Relaxed structures: amorphous Si61Al27B12 oxide

A learned potential made each cell by melting and quenching, and DFT then relaxed it at 0 K.

A cell of the glass, with its volume free (Al10B4O65Si22), relaxed in r2SCAN+rVV10:
101
Lattice="11.5418 0 0 0 11.5418 0 0 0 11.5418" pbc="T T T"
O 2.775 7.731 0.128
O 0.549 8.27 0.116
Si 10.483 8.472 0.297
Si 3.427 9.359 0.745
Si 4.206 7.036 0.827
O 4.854 8.534 0.821
O 11.419 3.181 0.95
O 9.858 7.117 0.914
Si 8.336 6.575 1.13
O 10.384 9.7 1.333
O 3.364 1.371 1.456
O 8.35 5.131 1.755
O 7.578 7.637 2.124
O 2.918 9.523 2.249
O 3.813 6.507 2.28
Al 0.017 3.397 2.633
O 9.51 0.096 2.786
Al 3.324 2.341 2.848
O 8.858 2.674 2.831
Si 10.18 10.168 2.866
O 4.906 3.041 3.111
O 1.705 3.12 3.158
Al 8.64 4.378 3.26
Si 9.59 1.49 3.588
O 10.563 4.605 3.551
B 3.984 6.751 3.622
Si 8.103 7.933 3.615
O 9.224 9.089 3.588
O 11.156 1.987 3.685
O 0.02 10.291 3.69
Si 3.445 9.448 3.785
O 4.932 10.029 4.001
O 3.515 7.872 4.225
Si 5.971 3.123 4.279
O 7.152 4.183 4.262
O 4.646 5.794 4.338
O 8.688 6.578 4.305
O 6.86 8.349 4.574
O 2.468 10.342 4.644
O 7.309 10.901 4.616
O 3.009 1.836 4.747
Al 1.126 2.105 4.705
O 6.396 1.718 4.939
Si 6.207 9.775 4.961
Si 0.913 10.595 5.03
O 9.026 1.294 5.107
Al 11.135 5.179 5.122
O 0.36 6.719 5.399
O 0.782 0.576 5.518
Si 7.562 0.717 5.453
O 4.788 3.485 5.638
O 0.754 3.83 5.627
Si 4.471 5.154 5.792
Al 8.941 6.805 6.037
O 0.618 9.433 6.108
Si 3.7 2.21 6.172
O 2.942 5.356 6.206
O 9.784 5.212 6.292
Si 11.528 7.976 6.402
O 9.936 8.147 6.393
O 5.875 9.856 6.549
Si 1.821 4.345 6.798
O 5.547 5.565 6.854
O 7.432 0.386 7.024
O 4.237 1.047 7.102
O 2.635 2.989 7.12
O 7.761 6.83 7.261
Si 6.625 10.689 7.752
Si 6.752 5.805 7.885
O 0.511 7.595 7.914
Al 9.518 4.702 7.965
O 1.104 5.05 8.007
O 10.258 3.154 8.218
O 7.715 4.447 8.233
O 7.663 9.736 8.522
O 5.624 2.519 8.627
Si 4.738 1.179 8.717
Si 0.363 6.262 8.812
O 5.604 11.33 8.823
O 10.381 5.797 9.026
O 6.022 6.237 9.239
B 10.915 2.876 9.317
Al 7.002 3.15 9.405
Al 8.862 9.914 9.676
O 8.094 1.913 9.807
O 3.673 1.248 9.896
O 0.55 3.27 9.893
B 9.134 1.199 10.148
O 1.275 6.529 10.169
O 10.388 1.934 10.321
O 9.251 11.426 10.303
O 9.788 8.735 10.424
Si 6.304 5.679 10.737
O 6.662 4.144 10.762
B 1.454 7.466 11.11
Si 0.293 2.312 11.236
O 1.22 1.067 11.346
O 7.466 6.639 11.313
O 3.163 10.53 11.32
Al 2.953 0.758 11.424
O 4.887 5.912 11.521

A cell of the glass, with its volume free (Al10B4O65Si22), relaxed in r2SCAN+rVV10:
101
Lattice="11.0721 0 0 0 11.0721 0 0 0 11.0721" pbc="T T T"
Al 7.704 9.44 0.031
Si 2.419 7.978 0.124
Si 3.835 0.887 0.159
O 9.814 1.285 0.234
O 0.622 10.933 0.234
O 2.266 6.327 0.299
O 0.339 3.395 0.53
Si 2.059 3.427 0.621
Al 10.247 4.967 0.571
B 10.432 0.078 0.678
O 2.835 2.054 0.72
O 8.57 4.582 1.013
O 6.902 1.487 1.218
O 4.476 0.099 1.413
B 7.28 5.174 1.431
O 9.816 10.267 1.472
O 6.42 4.157 1.633
Al 7.726 3.003 1.703
O 7.051 6.475 1.725
O 2.467 8.541 1.654
O 7.222 9.858 1.762
Al 6.057 0.135 2.031
O 2.239 4.226 1.992
O 0.151 5.437 2.166
B 1.6 5.366 2.344
O 4.621 7.529 2.549
Si 3.059 7.7 2.903
O 2.228 6.317 3.036
Si 6.058 6.893 2.993
O 10.347 7.763 3.041
Al 10.294 9.522 3.005
O 8.667 2.771 3.107
Si 10.37 6.232 3.449
Si 7.467 9.51 3.366
O 9.007 5.37 3.626
O 6.851 8.111 3.739
O 0.48 10.473 3.723
O 6.384 10.792 3.768
O 5.828 5.73 3.984
O 8.869 9.82 3.982
Si 8.75 3.851 4.318
O 2.729 8.393 4.33
O 0.163 5.852 4.748
O 10.111 3.53 5.2
O 1.739 3.779 5.217
O 4.459 3.824 5.247
O 7.446 3.834 5.206
Si 0.855 10.843 5.21
O 2.309 0.448 5.348
Si 6.248 0.187 5.4
O 4.896 1.063 5.371
Al 5.948 4.719 5.354
Si 0.305 4.454 5.583
O 7.636 0.802 5.808
Si 2.327 8.282 5.887
Si 3.144 3.728 6.097
O 1.062 9.376 6.084
O 10.724 0.304 6.187
O 5.94 9.88 6.198
Si 3.545 0.939 6.291
O 1.702 6.986 6.542
O 3.665 8.56 6.705
Al 9.032 0.714 6.828
O 6.02 5.636 6.807
O 3.12 2.328 6.937
O 0.39 4.862 7.166
O 3.046 4.874 7.238
Si 4.755 9.584 7.283
Si 1.726 5.727 7.539
Al 10.927 9.754 7.486
O 3.934 10.977 7.475
O 9.12 10.167 7.625
O 8.881 2.141 7.841
O 7.759 7.31 7.967
Si 6.811 6.009 8.119
O 10.517 8.163 8.221
Al 8.768 8.594 8.399
O 7.766 4.695 8.529
O 5.415 9.007 8.599
O 0.927 10.512 8.568
Si 8.402 3.267 8.877
O 1.801 6.181 9.077
O 5.693 6.417 9.284
O 0.837 1.759 9.635
O 9.769 3.53 9.821
Si 5.324 7.917 9.823
Si 1.349 0.18 9.881
O 7.399 2.588 9.986
Al 10.681 7.838 9.995
O 2.921 0.03 10.219
B 2.179 5.578 10.234
O 9.071 8.766 10.193
O 2.417 4.231 10.337
O 7.287 10.95 10.297
O 5.082 1.478 10.367
O 3.809 8.086 10.39
Si 10.696 2.379 10.468
O 1.119 8.53 10.481
Si 6.674 1.306 10.594
O 10.46 6.275 10.637
O 6.389 8.372 10.896
